Relaxed structures from a DFT study of these cases:
- RuO4 adsorbed on a full inhibitor layer of 2,2,6,6-tetramethyl-3,5-heptanedione (enol) (bound by Hthd + OH* → C11H19O2* + H2O; 1.4 per nm²) on amorphous SiO2 with 4.1 OH per nm²
- the reaction [C11H19O2]* + RuO4 → [C11H19O2]O2RuO2* at a full inhibitor layer of 2,2,6,6-tetramethyl-3,5-heptanedione (enol) (bound by Hthd + OH* → C11H19O2* + H2O; 1.4 per nm²) on amorphous SiO2 with 4.1 OH per nm²
- the reaction O-H* + RuO4 → O-RuO3(OH)* at a full inhibitor layer of 2,2,6,6-tetramethyl-3,5-heptanedione (enol) (bound by Hthd + OH* → C11H19O2* + H2O; 1.4 per nm²) on amorphous SiO2 with 4.1 OH per nm²
- RuO4 adsorbed on a full inhibitor layer of 2,2,6,6-tetramethyl-3,5-heptanedione (enol) (bound by Hthd + OH* → C11H19O2* + H2O; 1.4 per nm²), less one molecule per cell, on amorphous SiO2 with 4.1 OH per nm²
- the reaction [C11H19O2]* + RuO4 → [C11H19O2]O2RuO2* at a full inhibitor layer of 2,2,6,6-tetramethyl-3,5-heptanedione (enol) (bound by Hthd + OH* → C11H19O2* + H2O; 1.4 per nm²), less one molecule per cell, on amorphous SiO2 with 4.1 OH per nm²
- the reaction O-H* + RuO4 → O-RuO3(OH)* at a full inhibitor layer of 2,2,6,6-tetramethyl-3,5-heptanedione (enol) (bound by Hthd + OH* → C11H19O2* + H2O; 1.4 per nm²), less one molecule per cell, on amorphous SiO2 with 4.1 OH per nm²

They can include metastable forms and reference structures, such as a clean host or a free molecule. Learned potentials proposed many of the starting structures, and made any amorphous part.

A slab (C11H30O61Si29), relaxed in r2SCAN+rVV10 with the first 34 atoms held:
131
Lattice="12.0481 0 0 -0.1842 12.0409 0 0 0 27.5" pbc="T T F"
H 6.495 8.504 6
H 1.397 2.37 6.221
H 5.891 4.253 6.189
H 11.44 11.547 6.235
O 0.269 11.591 6.618
O 0.771 2.226 6.933
O 8.161 3.645 7.092
H 10.633 4.226 7.212
Si 6.606 3.958 7.436
Si 6.571 8.685 7.449
Si 0.771 0.764 7.654
O 7.192 10.182 7.743
H 2.94 4.14 7.884
Si 9.444 3.98 8.027
O 5.941 2.668 8.148
O 7.549 7.546 8.092
O 5.076 8.57 8.086
O 2.237 0.405 8.21
O 6.488 5.182 8.481
O 9.145 0.083 8.704
O 11.695 0.874 8.784
O 9.067 5.368 8.81
O 3.884 10.753 8.875
O 9.703 2.679 8.951
Si 7.654 6.183 8.968
Si 7.948 10.878 9
Si 3.326 0.06 9.347
Si 10.2 1.178 9.301
Si 4.285 9.267 9.312
O 8.806 9.659 9.647
O 2.968 8.441 9.835
O 6.863 11.426 10.101
O 5.329 9.28 10.562
O 2.308 11.819 10.685
Si 2.992 4.289 9.336
O 3.005 5.887 9.465
O 4.476 1.158 9.661
Si 5.358 2.516 9.662
O 4.363 3.734 9.991
O 1.778 3.599 10.167
O 7.319 6.429 10.534
Si 2.851 7.019 10.574
O 6.538 2.632 10.782
O 10.307 1.055 10.897
Si 9.21 9.484 11.215
O 1.413 6.787 11.289
O 10.695 10.002 11.504
O 11.727 3.186 11.618
O 4.14 7.029 11.574
Si 1.289 3.296 11.689
O 9.002 7.972 11.715
Si 7.104 11.487 11.704
O 9.051 3.148 11.797
Si 4.966 8.4 11.91
Si 10.436 2.272 11.973
Si 7.597 2.457 11.996
Si 7.662 7.089 11.962
Si 2.021 0.288 12.14
O 7.888 0.872 12.116
O 8.2 10.384 12.103
O 2 1.92 12.222
O 0.343 11.806 12.363
O 6.412 8.001 12.499
O 1.681 4.569 12.653
O 5.858 11.263 12.717
Si 1.179 6.122 12.757
Si 11.438 10.597 12.811
O 3.975 9.249 12.861
O 7.945 6.042 13.152
O 0.274 9.345 13.344
O 2.771 11.625 13.276
O 10.638 1.667 13.417
O 11.72 6.165 13.357
O 7.055 2.852 13.481
O 1.976 7.177 13.723
O 10.406 11.218 13.905
Si 3.377 10.276 13.957
Si 1.181 8.464 14.359
Si 5.968 11.262 14.358
H 8.051 10.421 14.635
Si 10.294 0.633 14.676
Si 8.278 6.41 14.714
O 9.714 7.18 14.733
Si 7.341 1.946 14.804
H 2.092 1.987 14.846
O 6.284 0.73 14.894
Si 11.214 6.601 14.864
O 2.298 9.503 14.898
O 7.135 10.265 14.898
O 4.581 10.698 14.942
O 8.802 1.306 14.95
H 6.991 8.228 15.109
O 7.138 7.318 15.402
O 0.154 7.79 15.42
O 11.651 1.272 15.514
H 1.096 3.314 15.457
O 8.529 5.073 15.586
C 1.875 2.599 15.721
H 7.835 4.415 15.781
O 11.282 5.354 15.892
O 7.01 2.965 16.046
H 2.78 3.154 15.976
H 10.417 4.922 15.984
O 9.698 11.629 16.151
H 2.803 0.079 16.444
C 0.206 0.953 16.622
H 9.071 9.134 16.554
C 1.467 1.74 16.918
H 7.039 2.59 16.928
C 10.347 11.409 17.224
C 2.607 0.77 17.265
H 10.621 8.689 17.279
H 3.518 1.345 17.441
C 11.753 0 17.487
C 9.621 9.072 17.491
H 7.693 11.01 17.521
H 0.374 3.363 17.883
C 1.172 2.657 18.121
H 9.105 8.36 18.139
H 2.397 0.184 18.161
C 9.685 10.44 18.186
H 2.07 3.232 18.354
H 0.052 11.829 18.398
C 8.257 10.947 18.45
H 8.272 11.931 18.928
H 0.888 2.085 19.005
H 7.747 10.252 19.118
H 11.447 9.911 19.357
C 10.442 10.311 19.506
H 10.517 11.267 20.029
H 9.907 9.616 20.155

A slab (C11H30O65RuSi29), relaxed in r2SCAN+rVV10 with the first 34 atoms held:
136
Lattice="12.0481 0 0 -0.1842 12.0409 0 0 0 27.5" pbc="T T F"
H 6.495 8.504 6
H 1.397 2.37 6.221
H 5.891 4.253 6.189
H 11.44 11.547 6.235
O 0.269 11.591 6.618
O 0.771 2.226 6.933
O 8.161 3.645 7.092
H 10.633 4.226 7.212
Si 6.606 3.958 7.436
Si 6.571 8.685 7.449
Si 0.771 0.764 7.654
O 7.192 10.182 7.743
H 2.94 4.14 7.884
Si 9.444 3.98 8.027
O 5.941 2.668 8.148
O 7.549 7.546 8.092
O 5.076 8.57 8.086
O 2.237 0.405 8.21
O 6.488 5.182 8.481
O 9.145 0.083 8.704
O 11.695 0.874 8.784
O 9.067 5.368 8.81
O 3.884 10.753 8.875
O 9.703 2.679 8.951
Si 7.654 6.183 8.968
Si 7.948 10.878 9
Si 3.326 0.06 9.347
Si 10.2 1.178 9.301
Si 4.285 9.267 9.312
O 8.806 9.659 9.647
O 2.968 8.441 9.835
O 6.863 11.426 10.101
O 5.329 9.28 10.562
O 2.308 11.819 10.685
Si 3.015 4.3 9.332
O 3.012 5.895 9.467
O 4.47 1.165 9.662
Si 5.363 2.515 9.665
O 4.386 3.748 9.988
O 1.809 3.598 10.159
O 7.314 6.418 10.535
Si 2.849 7.024 10.581
O 6.531 2.617 10.802
O 10.341 1.09 10.902
Si 9.216 9.458 11.204
O 1.41 6.787 11.295
O 11.731 3.276 11.545
O 10.714 9.966 11.459
O 4.136 7.035 11.583
Si 1.299 3.321 11.674
O 9.01 7.945 11.697
Si 7.125 11.466 11.712
O 9.044 3.173 11.77
Si 10.458 2.36 11.911
Si 4.967 8.405 11.913
Si 7.611 2.434 11.995
Si 7.661 7.082 11.963
Si 2.007 0.29 12.135
O 7.94 0.856 12.077
O 8.212 10.357 12.085
O 1.951 1.923 12.219
O 0.331 11.795 12.358
O 6.415 8.003 12.491
O 1.691 4.576 12.655
Si 1.178 6.128 12.768
Si 11.426 10.572 12.774
O 5.904 11.258 12.76
O 3.977 9.265 12.855
O 7.94 6.045 13.163
O 2.765 11.637 13.264
O 10.73 1.819 13.397
O 11.725 6.158 13.383
O 0.249 9.339 13.35
O 7.13 2.789 13.508
O 1.975 7.188 13.726
O 10.327 11.223 13.793
Si 3.375 10.292 13.95
Si 10.324 0.663 14.449
Si 1.178 8.472 14.363
Si 5.986 11.25 14.407
Si 8.274 6.452 14.719
O 9.713 7.219 14.717
Si 7.408 1.874 14.829
O 6.295 0.718 14.949
O 8.824 1.077 14.896
Si 11.203 6.628 14.879
O 2.29 9.518 14.884
O 4.567 10.711 14.94
H 1.17 2.319 14.958
O 7.141 10.255 14.951
H 7.061 8.316 15.11
O 7.142 7.388 15.379
O 0.155 7.809 15.431
H 7.93 10.579 15.411
O 11.461 0.671 15.611
O 8.523 5.133 15.616
H 7.881 4.408 15.756
H 1.582 12.026 15.79
O 11.248 5.412 15.94
C 1.295 2.717 15.966
H 10.385 4.973 16.026
O 7.224 2.906 16.066
H 2.322 3.076 16.057
H 0.624 3.565 16.093
O 9.379 11.118 16.575
C 1.998 0.456 16.744
H 3.023 0.827 16.692
C 11.624 1.135 16.888
C 1.055 1.632 17.021
H 7.391 2.578 16.966
O 10.707 2.249 17.052
H 8.837 8.668 17.111
H 10.557 8.356 17.384
H 1.788 11.731 17.523
C 10.02 11.052 17.6
C 9.617 8.624 17.869
C 11.247 0.1 17.966
H -0.09 11.645 18.344
C 1.329 2.204 18.411
O 8.181 2.16 18.517
H 2.385 2.47 18.475
H 7.612 10.375 18.508
H 0.754 3.112 18.597
H 9.362 7.834 18.578
C 9.747 9.953 18.625
Ru 9.849 2.421 18.69
O 10.667 0.788 19.086
H 1.126 1.49 19.213
H 11.792 9.563 19.273
C 8.393 10.314 19.267
O 10.51 3.692 19.554
C 10.824 9.832 19.702
H 8.441 11.265 19.802
H 8.124 9.532 19.979
H 10.933 10.748 20.285
H 10.543 9.033 20.389
